Relaxed point defects in H3Al35P36 (P3m1)

Each is one defect in a periodic cell, named by the atoms that it adds and removes. Nearby atoms may have rearranged, and its site needn't be the most stable one. Unless it was free, the lattice is the bulk crystal's, which may come from another functional.

One interstitial P atom (Al35H3P37, charge -3), loosely relaxed in r2SCAN:
75
Lattice="-5.8088 -10.0612 0 -11.6177 0 0 0 0 -12.726" pbc="T T T"
Al -9.832 -3.251 -12.629
Al -13.358 -3.167 -12.615
H -5.808 -9.418 -12.376
P -11.617 -6.682 -10.377
P -7.721 -6.706 -10.401
P -3.909 -6.695 -10.421
P -5.811 -3.373 -10.419
P -7.773 0 -10.371
P -3.86 -0.007 -10.371
P -13.524 -3.305 -10.261
P -9.702 -3.311 -10.269
P -11.619 -0.024 -10.315
Al -5.81 -7.877 -9.573
Al -13.577 -7.803 -9.63
Al -9.661 -7.813 -9.617
Al -7.734 -4.485 -9.589
Al -3.876 -4.475 -9.602
Al -5.815 -1.13 -9.625
Al -11.611 -4.458 -9.511
Al -9.743 -1.068 -9.497
Al -1.878 -1.064 -9.497
P -13.541 -7.822 -7.234
P -9.675 -7.823 -7.218
P -5.799 -7.816 -7.177
P -7.73 -4.481 -7.193
P -3.863 -4.476 -7.206
P -5.805 -1.127 -7.231
P -11.604 -4.468 -7.139
P -9.66 -1.123 -7.116
P -1.944 -1.12 -7.118
Al -13.53 -10.052 -6.393
Al -9.701 -10.056 -6.396
Al -15.474 -6.717 -6.383
Al -11.613 -6.715 -6.385
Al -7.741 -6.717 -6.367
Al -5.798 -3.355 -6.384
Al -5.805 -10.045 -6.346
Al -9.648 -3.371 -6.337
Al -1.948 -3.368 -6.34
P -13.544 -10.053 -4.019
P -9.716 -10.053 -4.025
P -5.824 -10.058 -3.962
P -15.493 -6.762 -4.034
P -7.757 -6.761 -4.007
P -11.627 -6.7 -3.999
P -9.613 -3.432 -3.975
P -2.002 -3.429 -3.982
P -5.805 -3.336 -4.022
Al -9.675 -1.167 -3.296
Al -1.969 -1.175 -3.294
Al -13.57 -7.812 -3.21
Al -9.688 -7.821 -3.199
Al -11.62 -4.433 -3.212
Al -5.817 -1.128 -3.202
Al -5.813 -7.805 -2.958
Al -7.614 -4.567 -3.03
Al -3.999 -4.577 -3.01
P -5.717 -5.78 -1.601
P -9.559 -1.144 -0.912
P -2.05 -1.095 -0.922
P -13.6 -7.761 -0.823
P -9.651 -7.781 -0.817
P -11.621 -4.43 -0.813
P -5.823 -1.163 -0.819
P -7.991 -4.322 -0.683
P -3.579 -4.21 -0.691
H -1.082 -0.068 -0.72
H -10.627 -0.301 -0.588
P -5.819 -8.277 -0.533
Al -7.554 -6.657 -0.134
Al -4.035 -6.61 -0.142
Al -5.797 -3.547 -0.141
Al -13.519 -10.015 -0.043
Al -9.742 -10.035 -0.048
Al -11.623 -6.673 -0.048

One interstitial P atom (Al35H3P37, charge +2, atomic moments summing to 0.4 μB), loosely relaxed in r2SCAN:
75
Lattice="-5.8088 -10.0612 0 -11.6177 0 0 0 0 -12.726" pbc="T T T"
Al -15.394 -6.755 -12.651
Al -11.623 -6.746 -12.715
Al -13.46 -3.384 -12.677
Al -9.767 -3.402 -12.672
Al -5.786 -3.3 -12.675
Al -7.684 -0.012 -12.702
Al -3.914 -0.003 -12.706
Al -7.855 -6.773 -12.639
H -5.817 -9.998 -11.563
P -15.495 -6.729 -10.313
P -11.627 -6.732 -10.349
P -7.758 -6.731 -10.306
P -13.55 -3.381 -10.328
P -9.69 -3.386 -10.327
P -5.813 -3.374 -10.329
P -7.745 -0.021 -10.342
P -3.879 -0.017 -10.344
P -11.624 -0.013 -10.155
Al -13.545 -7.851 -9.532
Al -9.707 -7.852 -9.53
Al -5.812 -7.802 -9.481
Al -11.623 -4.512 -9.528
Al -7.745 -4.489 -9.534
Al -3.874 -4.488 -9.536
Al -9.639 -1.159 -9.517
Al -1.985 -1.159 -9.51
Al -5.809 -1.131 -9.542
P -13.55 -7.851 -7.166
P -9.688 -7.849 -7.166
P -11.614 -4.504 -7.166
P -7.735 -4.495 -7.166
P -3.872 -4.495 -7.167
P -9.673 -1.147 -7.154
P -5.805 -1.139 -7.176
P -5.804 -7.846 -7.122
P -1.938 -1.146 -7.148
Al -15.478 -6.728 -6.377
Al -11.621 -6.735 -6.373
Al -7.758 -6.732 -6.388
Al -13.551 -3.389 -6.388
Al -9.681 -3.391 -6.394
Al -5.805 -3.369 -6.386
Al -11.617 -0.037 -6.367
Al -7.735 -0.023 -6.386
Al -3.88 -0.021 -6.386
P -7.773 -6.752 -4.006
P -15.491 -6.75 -3.991
P -11.632 -6.741 -3.993
P -13.554 -3.401 -4.012
P -9.697 -3.405 -4.018
P -5.813 -3.361 -3.999
P -11.626 -0.069 -3.977
P -7.745 -0.025 -4.011
P -3.89 -0.022 -4.012
Al -5.824 -7.885 -3.278
Al -7.75 -4.501 -3.27
Al -9.658 -1.173 -3.277
Al -1.97 -1.169 -3.275
Al -13.555 -7.861 -3.211
Al -9.701 -7.859 -3.219
Al -11.624 -4.509 -3.223
Al -3.876 -4.498 -3.249
Al -5.813 -1.131 -3.222
P -5.856 -5.679 -1.525
P -9.497 -1.241 -0.888
P -2.081 -1.214 -0.884
P -13.537 -7.866 -0.821
P -9.705 -7.859 -0.828
P -5.826 -7.74 -0.836
P -11.61 -4.526 -0.831
P -7.741 -4.496 -0.816
P -3.841 -4.487 -0.811
P -5.795 -1.125 -0.832
H -0.954 -0.486 -0.457
H -10.628 -0.541 -0.44

One interstitial P atom (Al35H3P37, charge -2, atomic moments summing to 0.5 μB), loosely relaxed in r2SCAN:
75
Lattice="-5.8088 -10.0612 0 -11.6177 0 0 0 0 -12.726" pbc="T T T"
Al -9.837 -3.283 -12.653
Al -13.386 -3.222 -12.649
H -6.02 -9.371 -12.313
P -5.82 -10.06 -10.378
P -11.62 -6.685 -10.374
P -7.733 -6.703 -10.358
P -3.899 -6.695 -10.39
P -5.813 -3.372 -10.416
P -7.772 -0.002 -10.367
P -3.869 -0.005 -10.373
P -9.703 -3.31 -10.292
P -1.915 -3.307 -10.294
Al -5.808 -7.871 -9.56
Al -13.566 -7.81 -9.612
Al -9.675 -7.818 -9.594
Al -7.74 -4.471 -9.578
Al -3.875 -4.466 -9.598
Al -5.816 -1.129 -9.613
Al -11.613 -4.457 -9.53
Al -9.75 -1.063 -9.53
Al -1.884 -1.057 -9.532
P -13.531 -7.821 -7.222
P -9.662 -7.816 -7.198
P -5.789 -7.81 -7.17
P -11.596 -4.467 -7.16
P -7.725 -4.478 -7.184
P -3.857 -4.472 -7.205
P -5.8 -1.122 -7.22
P -9.667 -1.115 -7.142
P -1.932 -1.106 -7.147
Al -13.534 -10.054 -6.399
Al -9.69 -10.053 -6.398
Al -15.462 -6.712 -6.385
Al -11.604 -6.709 -6.388
Al -13.549 -3.354 -6.384
Al -9.65 -3.359 -6.357
Al -5.793 -3.352 -6.388
Al -5.8 -10.04 -6.35
Al -7.724 -6.711 -6.347
P -13.542 -10.054 -4.023
P -9.705 -10.049 -4.025
P -5.813 -10.037 -3.963
P -15.469 -6.738 -4.025
P -11.607 -6.701 -4.002
P -7.725 -6.747 -3.967
P -13.565 -3.395 -4.025
P -9.615 -3.41 -3.99
P -5.791 -3.341 -4.016
Al -9.674 -1.152 -3.29
Al -1.956 -1.153 -3.297
Al -13.548 -7.816 -3.212
Al -9.674 -7.822 -3.188
Al -11.6 -4.443 -3.224
Al -5.81 -1.122 -3.206
Al -7.635 -4.534 -3.069
Al -3.902 -4.51 -3.118
Al -5.772 -7.788 -2.971
P -5.608 -5.742 -1.486
P -9.582 -1.146 -0.901
P -2.072 -1.138 -0.927
P -13.596 -7.786 -0.825
P -9.672 -7.803 -0.805
P -11.631 -4.454 -0.83
P -3.635 -4.258 -0.758
P -5.839 -1.167 -0.824
P -7.979 -4.364 -0.718
H -1.069 -0.157 -0.657
H -10.661 -0.321 -0.557
P -5.861 -8.244 -0.541
Al -4.003 -6.694 -0.073
Al -5.82 -3.516 -0.117
Al -9.754 -10.056 -0.043
Al -13.53 -10.031 -0.033
Al -11.635 -6.69 -0.038
Al -7.632 -6.673 -0.046

One interstitial H atom (Al35H4P36, charge +1), loosely relaxed in r2SCAN:
75
Lattice="-5.8088 -10.0612 0 -11.6177 0 0 0 0 -12.726" pbc="T T T"
Al -13.482 -10.032 -12.703
Al -9.719 -10.028 -12.7
Al -15.429 -6.661 -12.703
Al -11.605 -6.699 -12.722
Al -7.776 -6.664 -12.7
Al -13.544 -3.403 -12.7
Al -9.657 -3.403 -12.701
Al -5.79 -3.344 -12.714
H -17.408 -10.051 -11.527
P -13.544 -10.052 -10.332
P -9.676 -10.05 -10.329
P -15.479 -6.701 -10.332
P -11.611 -6.701 -10.345
P -7.742 -6.699 -10.329
P -13.543 -3.351 -10.329
P -9.674 -3.352 -10.329
P -5.799 -3.347 -10.341
P -17.418 -10.053 -10.091
Al -13.537 -7.815 -9.534
Al -9.679 -7.813 -9.532
Al -5.799 -7.755 -9.488
Al -11.607 -4.473 -9.532
Al -7.729 -4.461 -9.537
Al -3.865 -4.463 -9.54
Al -9.618 -1.142 -9.489
Al -5.799 -1.115 -9.539
Al -1.978 -1.14 -9.489
P -13.531 -7.813 -7.162
P -9.665 -7.812 -7.159
P -11.597 -4.465 -7.16
P -7.72 -4.458 -7.163
P -3.855 -4.458 -7.165
P -5.787 -1.111 -7.164
P -5.789 -7.806 -7.121
P -9.654 -1.111 -7.121
P -1.922 -1.111 -7.122
Al -13.521 -10.045 -6.368
Al -9.677 -10.045 -6.368
Al -15.459 -6.687 -6.369
Al -11.601 -6.698 -6.36
Al -7.74 -6.687 -6.367
Al -13.537 -3.359 -6.367
Al -9.661 -3.36 -6.367
Al -5.789 -3.343 -6.363
Al -17.408 -10.051 -6.338
P -13.528 -10.045 -3.994
P -9.687 -10.043 -3.994
P -15.464 -6.691 -3.995
P -11.61 -6.701 -3.976
P -7.754 -6.691 -3.993
P -13.543 -3.364 -3.993
P -9.673 -3.367 -3.993
P -5.799 -3.346 -3.979
P -17.416 -10.053 -3.94
Al -5.798 -7.783 -3.26
Al -9.641 -1.127 -3.26
Al -1.951 -1.124 -3.258
Al -13.541 -7.816 -3.186
Al -9.675 -7.815 -3.186
Al -11.607 -4.469 -3.186
Al -7.732 -4.463 -3.192
Al -3.861 -4.463 -3.193
Al -5.796 -1.111 -3.192
P -5.792 -7.606 -0.875
P -9.481 -1.215 -0.875
P -2.098 -1.211 -0.871
P -13.536 -7.816 -0.8
P -9.666 -7.814 -0.8
P -11.599 -4.465 -0.799
P -7.718 -4.458 -0.804
P -3.859 -4.456 -0.806
P -5.787 -1.116 -0.805
H -5.767 -8.937 -0.431
H -0.946 -0.551 -0.416
H -10.625 -0.534 -0.43

One interstitial H atom (Al35H4P36, charge -1), loosely relaxed in r2SCAN:
75
Lattice="-5.8088 -10.0612 0 -11.6177 0 0 0 0 -12.726" pbc="T T T"
Al -11.616 -6.8 -12.709
Al -15.444 -6.68 -12.695
Al -7.781 -6.685 -12.695
Al -9.666 -3.354 -12.711
Al -1.947 -3.345 -12.708
Al -13.224 -9.917 -12.62
Al -10.038 -9.903 -12.604
H -11.613 -9.078 -12.087
P -11.621 -0.012 -10.451
P -15.503 -6.732 -10.322
P -11.615 -6.705 -10.334
P -7.738 -6.726 -10.324
P -5.812 -3.357 -10.345
P -9.688 -3.346 -10.327
P -1.94 -3.341 -10.323
P -7.771 -0.024 -10.285
P -3.852 -0.03 -10.273
Al -5.811 -7.936 -9.555
Al -11.62 -4.469 -9.553
Al -7.752 -4.477 -9.561
Al -3.868 -4.481 -9.562
Al -13.542 -7.839 -9.549
Al -9.688 -7.843 -9.546
Al -9.772 -1.084 -9.547
Al -5.812 -1.114 -9.525
Al -1.847 -1.081 -9.541
P -13.543 -7.822 -7.166
P -9.676 -7.822 -7.163
P -5.8 -7.835 -7.154
P -11.613 -4.464 -7.161
P -7.744 -4.472 -7.177
P -3.859 -4.473 -7.178
P -9.68 -1.125 -7.146
P -5.804 -1.132 -7.148
P -1.923 -1.123 -7.141
Al -15.488 -6.707 -6.389
Al -11.612 -6.699 -6.373
Al -7.735 -6.706 -6.389
Al -13.551 -3.352 -6.353
Al -9.677 -3.354 -6.357
Al -5.804 -3.374 -6.385
Al -7.746 -0.004 -6.385
Al -3.865 -0.004 -6.385
Al -11.612 -0.009 -6.332
P -13.554 -10.056 -4.014
P -9.698 -10.055 -4.014
P -11.624 -6.694 -3.994
P -7.755 -6.707 -4.012
P -3.873 -6.705 -4.014
P -9.684 -3.362 -3.97
P -5.814 -3.382 -4.011
P -1.943 -3.357 -3.967
P -11.623 -0.02 -3.917
Al -13.556 -7.822 -3.217
Al -9.687 -7.821 -3.214
Al -5.811 -7.815 -3.239
Al -7.746 -4.483 -3.182
Al -3.876 -4.48 -3.183
Al -9.646 -1.125 -3.165
Al -5.815 -1.139 -3.25
Al -1.981 -1.118 -3.162
Al -11.62 -4.468 -3.146
P -13.576 -7.785 -0.858
P -9.652 -7.781 -0.852
P -5.8 -7.634 -0.858
P -5.814 -1.243 -0.908
P -11.613 -4.464 -0.769
P -7.741 -4.488 -0.798
P -3.862 -4.482 -0.799
P -9.397 -1.143 -0.797
P -2.237 -1.126 -0.793
H -5.775 -8.934 -0.32
H -10.57 -0.542 -0.304
H -1.063 -0.512 -0.298
Al -5.808 -3.393 -0.001

Al in place of one P atom (Al36H3P35, charge +2), loosely relaxed in r2SCAN:
74
Lattice="-5.8088 -10.0612 0 -11.6177 0 0 0 0 -12.726" pbc="T T T"
Al -9.767 -10.044 -12.713
Al -15.217 -6.764 -12.674
Al -13.578 -3.447 -12.714
Al -9.644 -3.441 -12.72
Al -5.819 -3.412 -12.714
Al -7.652 -0.014 -12.716
Al -7.805 -6.764 -12.618
Al -5.934 -8.436 -12.253
P -13.576 -10.043 -10.358
P -9.728 -10.016 -10.351
P -5.849 -9.9 -10.374
P -11.682 -6.66 -10.362
P -9.736 -3.295 -10.358
P -5.856 -3.335 -10.352
P -1.978 -3.314 -10.354
P -3.97 -6.724 -10.331
P -7.839 -6.642 -10.22
Al -13.59 -7.815 -9.565
Al -11.657 -4.431 -9.557
Al -3.919 -4.437 -9.575
Al -5.831 -1.104 -9.559
Al -9.725 -1.046 -9.602
Al -1.97 -1.049 -9.607
Al -9.772 -7.788 -9.526
Al -7.806 -4.394 -9.522
Al -5.917 -7.76 -9.346
P -13.562 -7.82 -7.192
P -9.724 -7.817 -7.165
P -11.632 -4.451 -7.184
P -3.893 -4.456 -7.197
P -7.761 -4.425 -7.159
P -9.692 -1.102 -7.21
P -5.819 -1.113 -7.188
P -1.958 -1.106 -7.213
P -5.833 -7.792 -6.975
Al -13.562 -10.057 -6.408
Al -9.705 -10.052 -6.401
Al -15.437 -6.66 -6.375
Al -11.644 -6.684 -6.385
Al -7.848 -6.641 -6.377
Al -9.705 -3.334 -6.388
Al -5.819 -3.338 -6.375
Al -1.956 -3.346 -6.407
Al -11.636 -0.059 -6.389
P -9.721 -10.055 -4.023
Al -5.841 -7.828 -4
P -15.449 -6.705 -3.984
P -11.634 -6.698 -4.006
P -7.834 -6.677 -3.99
P -9.691 -3.375 -4.006
P -5.823 -3.37 -3.991
P -1.967 -3.38 -4.017
P -11.639 -0.078 -3.974
P -7.742 -0.01 -4.028
Al -9.645 -1.146 -3.261
Al -2.014 -1.149 -3.272
Al -13.522 -7.859 -3.215
Al -9.729 -7.845 -3.187
Al -11.635 -4.469 -3.208
Al -7.749 -4.461 -3.17
Al -3.896 -4.473 -3.194
Al -5.818 -1.135 -3.217
P -9.478 -1.238 -0.884
P -2.142 -1.233 -0.888
P -13.393 -7.872 -0.842
P -9.683 -7.838 -0.81
P -7.717 -4.568 -0.787
P -3.904 -4.587 -0.806
P -11.611 -4.455 -0.826
P -5.792 -1.191 -0.834
H -10.651 -0.655 -0.372
H -0.951 -0.617 -0.423
H -16.12 -8.208 -0.307
Al -11.558 -6.676 -0.007

Al in place of one P atom (Al36H3P35, charge +4), relaxed in r2SCAN:
74
Lattice="-5.8088 -10.0612 0 -11.6177 0 0 0 0 -12.726" pbc="T T T"
Al -13.508 -10.035 -12.684
Al -9.722 -10.026 -12.685
Al -11.628 -6.677 -12.691
Al -13.521 -3.362 -12.701
Al -9.693 -3.387 -12.707
Al -5.808 -3.272 -12.685
Al -15.348 -6.568 -12.643
Al -7.888 -6.578 -12.635
H -5.805 -9.873 -11.533
P -13.553 -10.036 -10.329
P -9.689 -10.032 -10.33
P -11.627 -6.697 -10.325
P -7.733 -6.697 -10.301
P -3.897 -6.693 -10.307
P -9.68 -3.375 -10.349
P -1.948 -3.367 -10.346
P -5.818 -3.316 -10.33
P -0.001 0.001 -10.134
Al -9.616 -1.155 -9.551
Al -13.55 -7.814 -9.525
Al -9.698 -7.812 -9.525
Al -5.811 -7.794 -9.503
Al -11.623 -4.468 -9.539
Al -7.731 -4.436 -9.539
Al -3.896 -4.433 -9.543
Al -5.808 -1.084 -9.54
Al -2.002 -1.147 -9.545
P -11.614 -4.462 -7.17
P -7.719 -4.43 -7.158
P -3.893 -4.432 -7.162
P -9.625 -1.14 -7.186
P -5.798 -1.067 -7.174
P -1.972 -1.134 -7.181
P -13.552 -7.801 -7.134
P -9.678 -7.793 -7.136
P -5.802 -7.851 -7.018
Al -13.538 -10.041 -6.375
Al -9.683 -10.033 -6.376
Al -15.436 -6.625 -6.386
Al -7.795 -6.624 -6.39
Al -13.55 -3.362 -6.39
Al -9.686 -3.364 -6.389
Al -5.807 -3.283 -6.379
Al -11.607 -0.197 -6.407
Al -11.619 -6.674 -6.35
Al -5.81 -7.948 -4.575
P -13.55 -10.031 -4.006
P -9.693 -10.02 -4.007
P -11.629 -6.693 -3.968
P -13.548 -3.361 -4.013
P -9.712 -3.361 -4.013
P -5.823 -3.28 -4.001
P -11.612 -0.11 -4.004
P -7.689 -6.687 -3.855
P -3.947 -6.682 -3.85
Al -2.002 -1.127 -3.255
Al -13.541 -7.837 -3.168
Al -9.709 -7.829 -3.163
Al -11.629 -4.47 -3.175
Al -7.753 -4.349 -3.221
Al -3.887 -4.345 -3.222
Al -9.617 -1.134 -3.244
Al -5.808 -1.054 -3.187
Al -5.828 -6.752 -2.002
P -9.512 -1.194 -0.866
P -2.082 -1.161 -0.874
P -13.577 -7.818 -0.798
P -9.666 -7.808 -0.79
P -11.613 -4.468 -0.804
P -7.693 -4.436 -0.828
P -3.906 -4.415 -0.829
P -5.802 -1.073 -0.811
H -0.944 -0.439 -0.451
H -10.659 -0.508 -0.436

Al in place of one P atom (Al36H3P35, charge -2), loosely relaxed in r2SCAN:
74
Lattice="-5.8088 -10.0612 0 -11.6177 0 0 0 0 -12.726" pbc="T T T"
Al -9.742 -10.026 -12.722
Al -15.437 -6.748 -12.659
Al -7.742 -6.73 -12.675
Al -13.559 -3.367 -12.707
Al -9.677 -3.321 -12.714
P -5.811 -10.056 -10.374
P -9.682 -10.051 -10.338
P -13.567 -10.048 -10.338
P -15.465 -6.681 -10.268
P -11.614 -6.688 -10.345
P -7.765 -6.685 -10.277
P -5.811 -3.354 -10.344
P -9.68 -3.317 -10.331
P -1.936 -3.317 -10.329
Al -5.804 -7.875 -9.574
Al -11.612 -4.449 -9.562
Al -5.815 -1.109 -9.563
Al -1.868 -1.056 -9.553
Al -13.542 -7.807 -9.538
Al -9.683 -7.807 -9.54
Al -7.758 -4.459 -9.535
Al -3.859 -4.453 -9.533
Al -9.752 -1.056 -9.549
P -13.528 -7.821 -7.159
P -9.686 -7.82 -7.161
P -5.798 -7.812 -7.171
P -11.609 -4.458 -7.17
P -7.733 -4.453 -7.157
P -3.871 -4.45 -7.157
P -9.648 -1.121 -7.162
P -5.805 -1.116 -7.169
P -1.955 -1.12 -7.164
Al -13.543 -10.054 -6.362
Al -9.689 -10.053 -6.372
Al -15.478 -6.698 -6.387
Al -11.61 -6.694 -6.353
Al -7.741 -6.7 -6.385
Al -9.671 -3.347 -6.361
Al -1.937 -3.349 -6.367
Al -11.613 -0.011 -6.421
Al -5.806 -3.345 -6.346
P -11.631 -0.059 -4.054
P -13.548 -10.048 -3.988
P -9.717 -10.048 -3.998
P -15.49 -6.717 -4.029
P -11.622 -6.702 -3.972
P -7.755 -6.714 -4.028
P -9.672 -3.379 -3.985
P -5.815 -3.36 -3.96
P -1.956 -3.388 -3.993
Al -1.967 -1.134 -3.27
Al -5.811 -7.874 -3.219
Al -13.57 -7.808 -3.167
Al -9.67 -7.81 -3.17
Al -11.618 -4.465 -3.177
Al -7.745 -4.509 -3.16
Al -3.881 -4.514 -3.166
Al -9.674 -1.127 -3.236
Al -5.82 -1.118 -3.167
P -2.126 -1.193 -0.9
P -9.566 -1.138 -0.874
Al -5.77 -7.973 -0.751
P -13.481 -7.804 -0.792
P -9.702 -7.803 -0.792
P -7.769 -4.473 -0.777
P -3.849 -4.492 -0.781
P -11.607 -4.445 -0.793
P -5.817 -1.14 -0.787
H -1.025 -0.364 -0.483
H -10.667 -0.199 -0.502
H -5.802 -9.503 -0.205
Al -13.527 -10.032 -0.002
Al -11.594 -6.694 -0.008
Al -5.807 -3.392 -0.007

Al in place of one P atom (Al36H3P35, charge +3, atomic moments summing to 0.4 μB), relaxed in r2SCAN:
74
Lattice="-5.8088 -10.0612 0 -11.6177 0 0 0 0 -12.726" pbc="T T T"
Al -5.817 -3.386 -12.721
Al -3.932 -0.023 -12.72
Al -7.949 -6.632 -12.607
Al -5.796 -8.075 -11.809
P -9.734 -10.055 -10.364
P -4.016 -6.766 -10.359
P -11.677 -6.693 -10.374
P -5.854 -3.352 -10.364
P -1.971 -3.354 -10.366
P -9.743 -3.33 -10.365
P -7.754 -0.016 -10.374
P -5.856 -9.914 -10.328
P -7.771 -6.71 -10.212
Al -13.586 -7.862 -9.585
Al -11.658 -4.467 -9.551
Al -3.929 -4.445 -9.579
Al -9.701 -1.079 -9.599
Al -1.992 -1.092 -9.603
Al -9.778 -7.846 -9.539
Al -7.792 -4.399 -9.535
Al -5.83 -1.13 -9.549
Al -5.893 -7.848 -9.164
P -13.561 -7.835 -7.214
P -9.707 -7.834 -7.179
P -11.629 -4.475 -7.186
P -3.888 -4.473 -7.208
P -7.76 -4.448 -7.174
P -9.688 -1.115 -7.216
P -5.813 -1.13 -7.187
P -1.949 -1.119 -7.221
P -5.824 -7.81 -6.863
Al -15.403 -6.658 -6.353
Al -11.638 -6.707 -6.399
Al -5.817 -3.356 -6.387
Al -1.949 -3.36 -6.42
Al -9.706 -3.349 -6.401
Al -11.629 -0.111 -6.356
Al -7.748 -0.009 -6.419
Al -3.888 -0.01 -6.407
Al -7.864 -6.642 -6.347
Al -5.823 -7.848 -4.027
P -15.437 -6.709 -3.972
P -11.625 -6.715 -4.017
P -7.82 -6.688 -3.971
P -9.696 -3.382 -4.021
P -5.824 -3.379 -4.004
P -1.961 -3.387 -4.036
P -11.632 -0.096 -3.961
P -7.737 -0.023 -4.043
P -3.9 -0.011 -4.031
Al -9.637 -1.156 -3.269
Al -2.005 -1.164 -3.268
Al -13.512 -7.877 -3.236
Al -9.72 -7.86 -3.215
Al -11.635 -4.481 -3.227
Al -7.756 -4.46 -3.2
Al -3.89 -4.467 -3.218
Al -5.813 -1.143 -3.236
P -13.423 -7.899 -0.853
P -9.51 -1.212 -0.89
P -5.786 -1.182 -0.851
P -2.093 -1.222 -0.885
P -9.669 -7.87 -0.822
P -11.613 -4.482 -0.842
P -7.736 -4.505 -0.805
P -3.895 -4.525 -0.825
H -4.797 -7.868 -0.471
H -0.943 -0.554 -0.42
H -10.638 -0.53 -0.392
Al -15.201 -6.687 -0.022
Al -11.574 -6.695 -0.016
Al -13.554 -3.43 -0.002
Al -9.692 -3.405 -0.002
Al -7.657 -0.044 -0.004

Al in place of one P atom (Al36H3P35, charge +1, atomic moments summing to 0.3 μB), loosely relaxed in r2SCAN:
74
Lattice="-5.8088 -10.0612 0 -11.6177 0 0 0 0 -12.726" pbc="T T T"
Al -13.506 -10.055 -12.721
Al -9.775 -10.049 -12.723
Al -13.59 -3.448 -12.71
Al -9.661 -3.425 -12.712
Al -5.828 -3.408 -12.715
Al -5.991 -8.775 -12.608
Al -15.316 -6.795 -12.598
Al -7.696 -6.818 -12.632
P -13.579 -10.023 -10.352
P -9.719 -10.016 -10.352
P -5.848 -9.89 -10.428
P -11.65 -6.66 -10.352
P -3.907 -6.671 -10.259
P -9.72 -3.283 -10.346
P -5.837 -3.33 -10.343
P -1.955 -3.291 -10.346
P -7.8 -6.638 -10.238
Al -11.64 -4.427 -9.558
Al -5.833 -1.094 -9.566
Al -9.748 -1.022 -9.614
Al -1.935 -1.023 -9.611
Al -13.562 -7.794 -9.538
Al -9.729 -7.78 -9.537
Al -7.79 -4.398 -9.527
Al -3.886 -4.41 -9.543
Al -5.868 -7.762 -9.426
P -13.55 -7.812 -7.165
P -9.709 -7.808 -7.167
P -11.627 -4.453 -7.18
P -7.753 -4.427 -7.156
P -3.892 -4.444 -7.167
P -9.692 -1.096 -7.209
P -5.821 -1.108 -7.188
P -1.956 -1.104 -7.207
P -5.824 -7.798 -7.019
Al -13.562 -10.051 -6.401
Al -9.705 -10.046 -6.405
Al -15.453 -6.666 -6.369
Al -11.63 -6.684 -6.365
Al -7.816 -6.652 -6.378
Al -9.7 -3.331 -6.389
Al -5.82 -3.329 -6.358
Al -1.95 -3.344 -6.396
Al -11.636 -0.047 -6.381
P -9.735 -10.052 -4.029
P -15.466 -6.717 -3.973
P -11.636 -6.706 -3.985
P -7.829 -6.682 -3.985
P -9.691 -3.386 -4.006
P -5.827 -3.367 -3.973
P -1.973 -3.401 -4.012
P -11.65 -0.106 -3.963
P -7.747 -0.004 -4.022
Al -5.85 -7.86 -3.909
Al -2.049 -1.173 -3.264
Al -13.534 -7.855 -3.182
Al -9.724 -7.848 -3.164
Al -11.635 -4.472 -3.192
Al -3.906 -4.486 -3.166
Al -9.634 -1.162 -3.244
Al -5.827 -1.129 -3.197
Al -7.75 -4.463 -3.147
P -2.188 -1.266 -0.904
P -9.514 -1.23 -0.88
P -13.432 -7.835 -0.811
P -9.663 -7.83 -0.793
P -7.732 -4.576 -0.769
P -3.918 -4.606 -0.781
P -11.619 -4.46 -0.815
P -5.826 -1.177 -0.816
H -0.992 -0.472 -0.58
H -10.715 -0.486 -0.534
H -16.082 -8.262 -0.205
Al -11.556 -6.684 -0.003

Al in place of one P atom (Al36H3P35, charge -1, atomic moments summing to 0.3 μB), loosely relaxed in r2SCAN:
74
Lattice="-5.8088 -10.0612 0 -11.6177 0 0 0 0 -12.726" pbc="T T T"
Al -13.524 -10.044 -12.715
Al -9.704 -10.014 -12.703
Al -13.55 -3.357 -12.696
Al -9.69 -3.362 -12.699
Al -5.816 -3.328 -12.722
Al -7.75 -6.633 -12.601
Al -3.845 -6.615 -12.612
P -0.014 -0.007 -10.387
P -9.678 -10.057 -10.327
P -11.632 -6.7 -10.35
P -3.885 -6.692 -10.261
P -9.695 -3.334 -10.327
P -5.823 -3.342 -10.341
P -1.947 -3.332 -10.325
P -7.77 0.001 -10.337
P -7.769 -6.686 -10.247
Al -11.626 -4.464 -9.551
Al -9.766 -1.07 -9.552
Al -5.819 -1.102 -9.552
Al -5.826 -7.908 -9.546
Al -13.555 -7.824 -9.546
Al -9.704 -7.819 -9.535
Al -7.762 -4.447 -9.524
Al -3.88 -4.447 -9.531
Al -1.87 -1.07 -9.543
P -13.538 -7.825 -7.17
P -9.692 -7.822 -7.16
P -5.803 -7.823 -7.157
P -11.616 -4.471 -7.164
P -7.733 -4.456 -7.154
P -3.878 -4.453 -7.16
P -9.649 -1.132 -7.169
P -5.803 -1.114 -7.165
P -1.957 -1.128 -7.16
Al -13.547 -10.058 -6.374
Al -9.684 -10.055 -6.368
Al -15.481 -6.7 -6.399
Al -11.619 -6.705 -6.351
Al -7.748 -6.701 -6.391
Al -9.676 -3.357 -6.369
Al -1.94 -3.355 -6.368
Al -11.61 -0.028 -6.429
Al -5.809 -3.343 -6.349
P -11.615 -0.074 -4.061
P -13.545 -10.053 -3.998
P -9.699 -10.05 -3.991
P -15.484 -6.706 -4.039
P -11.627 -6.714 -3.965
P -7.761 -6.712 -4.031
P -13.57 -3.384 -3.991
P -9.678 -3.394 -3.994
P -5.819 -3.351 -3.963
Al -5.805 -7.876 -3.31
Al -9.66 -1.147 -3.254
Al -1.949 -1.133 -3.261
Al -13.581 -7.817 -3.183
Al -9.668 -7.813 -3.174
Al -11.623 -4.474 -3.181
Al -7.743 -4.505 -3.176
Al -3.885 -4.498 -3.189
Al -5.81 -1.109 -3.176
P -9.52 -1.202 -0.887
P -2.072 -1.169 -0.878
Al -5.822 -7.968 -0.84
P -13.583 -7.807 -0.794
P -9.667 -7.787 -0.784
P -11.622 -4.461 -0.795
P -7.75 -4.444 -0.787
P -3.872 -4.435 -0.799
P -5.792 -1.09 -0.794
H -10.593 -0.294 -0.497
H -0.957 -0.391 -0.444
H -5.652 -9.433 -0.211
Al -11.629 -6.704 -0.005
